Relaxed structures from a DFT study of the reaction BH3(g) + H* → BH2* + H2(g) (exchange with a surface group; the two bonds swap partners) at a surface Si atom on H-covered Si(110)

They can include metastable forms and reference structures, such as a clean host or a free molecule. Learned potentials proposed many of the starting structures, and made any amorphous part.

A slab (BH27Si60), relaxed in r2SCAN+rVV10 with the first 24 atoms held:
88
Lattice="11.5311 0 0 0 10.8716 0 0 0 25" pbc="T T F"
H 0 0.499 6
H 3.844 0.499 6
H 7.687 0.499 6
H 1.922 3.578 6
H 5.766 3.578 6
H 9.609 3.578 6
H 0 5.934 6
H 3.844 5.934 6
H 7.687 5.934 6
H 1.922 9.014 6
H 5.766 9.014 6
H 9.609 9.014 6
Si 0 1.359 7.217
Si 3.844 1.359 7.217
Si 7.687 1.359 7.217
Si 1.922 2.718 7.217
Si 5.766 2.718 7.217
Si 9.609 2.718 7.217
Si 0 6.795 7.217
Si 3.844 6.795 7.217
Si 7.687 6.795 7.217
Si 1.922 8.154 7.217
Si 5.766 8.154 7.217
Si 9.609 8.154 7.217
Si 3.844 -0.001 9.131
Si 1.922 4.078 9.128
Si 5.765 4.079 9.127
Si 9.609 4.079 9.13
Si 0.001 5.436 9.13
Si 3.844 5.436 9.131
Si 7.687 5.436 9.13
Si 1.923 9.512 9.131
Si 5.765 9.513 9.131
Si 9.609 9.513 9.129
Si 0.001 10.87 9.129
Si 7.687 10.869 9.129
Si 0 1.357 11.047
Si 7.688 1.357 11.047
Si 1.921 2.716 11.044
Si 5.767 2.715 11.042
Si 9.61 2.715 11.046
Si 0.002 6.798 11.048
Si 7.686 6.798 11.047
Si 9.609 8.153 11.047
Si 3.844 1.361 11.051
Si 3.843 6.794 11.051
Si 1.925 8.158 11.054
Si 5.763 8.157 11.053
Si 3.843 0.019 12.987
Si 1.919 4.075 12.96
Si 5.768 4.077 12.955
Si 9.609 4.073 12.964
Si 3.843 5.433 12.97
Si 7.69 5.436 12.963
Si 11.529 5.435 12.965
Si 1.927 9.516 12.977
Si 5.76 9.517 12.975
Si 9.609 9.509 12.968
Si 0 10.869 12.967
Si 7.687 10.868 12.967
Si 3.843 1.432 14.903
Si 7.697 1.358 14.88
Si 11.522 1.355 14.882
Si 1.894 2.72 14.881
Si 5.794 2.722 14.874
Si 9.61 2.711 14.878
Si -0.001 6.798 14.877
Si 3.844 6.799 14.882
Si 7.689 6.798 14.876
Si 1.92 8.139 14.883
Si 5.768 8.139 14.88
Si 9.61 8.141 14.879
H 3.88 0.089 15.836
H 7.689 0.489 16.096
H 11.516 0.484 16.095
H 1.911 3.589 16.094
H 5.781 3.595 16.086
H 9.609 3.584 16.091
H 3.845 5.923 16.093
H 7.688 5.922 16.087
H 11.53 5.921 16.088
H 1.916 9.006 16.098
H 5.776 9.007 16.096
H 9.608 9.015 16.091
B 3.708 0.652 17.005
H 3.918 1.849 16.989
H 2.576 0.37 17.271
H 4.618 0.076 17.535

A slab (BH25Si60), relaxed in r2SCAN+rVV10 with the first 24 atoms held:
86
Lattice="11.5311 0 0 0 10.8716 0 0 0 25" pbc="T T F"
H 0 0.499 6
H 3.844 0.499 6
H 7.687 0.499 6
H 1.922 3.578 6
H 5.766 3.578 6
H 9.609 3.578 6
H 0 5.934 6
H 3.844 5.934 6
H 7.687 5.934 6
H 1.922 9.014 6
H 5.766 9.014 6
H 9.609 9.014 6
Si 0 1.359 7.217
Si 3.844 1.359 7.217
Si 7.687 1.359 7.217
Si 1.922 2.718 7.217
Si 5.766 2.718 7.217
Si 9.609 2.718 7.217
Si 0 6.795 7.217
Si 3.844 6.795 7.217
Si 7.687 6.795 7.217
Si 1.922 8.154 7.217
Si 5.766 8.154 7.217
Si 9.609 8.154 7.217
Si 0.001 -0.001 9.13
Si 3.845 0.001 9.13
Si 7.686 0 9.129
Si 1.923 4.077 9.128
Si 5.766 4.076 9.134
Si 9.609 4.079 9.129
Si 0.003 5.432 9.128
Si 3.845 5.434 9.13
Si 7.686 5.434 9.128
Si 1.922 9.513 9.129
Si 5.766 9.512 9.13
Si 9.608 9.512 9.13
Si 3.846 1.364 11.047
Si 7.687 1.363 11.046
Si 11.529 1.364 11.043
Si 9.608 2.722 11.046
Si 0.004 6.788 11.048
Si 7.686 6.79 11.049
Si 5.765 8.15 11.046
Si 9.613 8.144 11.042
Si 1.924 8.153 11.047
Si 1.922 2.721 11.051
Si 5.765 2.725 11.062
Si 3.843 6.792 11.05
Si 7.701 10.856 12.948
Si 3.852 0.002 12.961
Si 11.527 0.002 12.959
Si 1.919 4.075 12.973
Si 5.75 4.085 12.989
Si 9.604 4.074 12.973
Si 3.832 5.446 12.983
Si 7.682 5.435 12.971
Si 11.527 5.434 12.972
Si 1.92 9.525 12.958
Si 5.772 9.511 12.961
Si 9.617 9.498 12.959
Si 7.7 1.329 14.861
Si 0.006 1.36 14.874
Si 3.855 1.364 14.883
Si 1.926 2.704 14.88
Si 5.82 2.712 14.898
Si 9.609 2.692 14.874
Si 0.001 6.808 14.878
Si 3.827 6.838 14.878
Si 7.679 6.804 14.88
Si 9.605 8.142 14.88
Si 1.907 8.172 14.87
Si 5.763 8.156 14.878
H 0.003 0.48 16.083
H 3.842 0.471 16.081
H 7.693 0.464 16.081
H 1.904 3.58 16.09
H 9.594 3.56 16.092
H 0.016 5.939 16.094
H 7.672 5.923 16.091
H 3.799 5.995 16.106
H 1.901 9.047 16.082
H 5.774 9.037 16.086
H 9.606 9.024 16.087
B 5.276 3.243 16.71
H 4.48 4.098 16.933
H 5.649 2.545 17.605
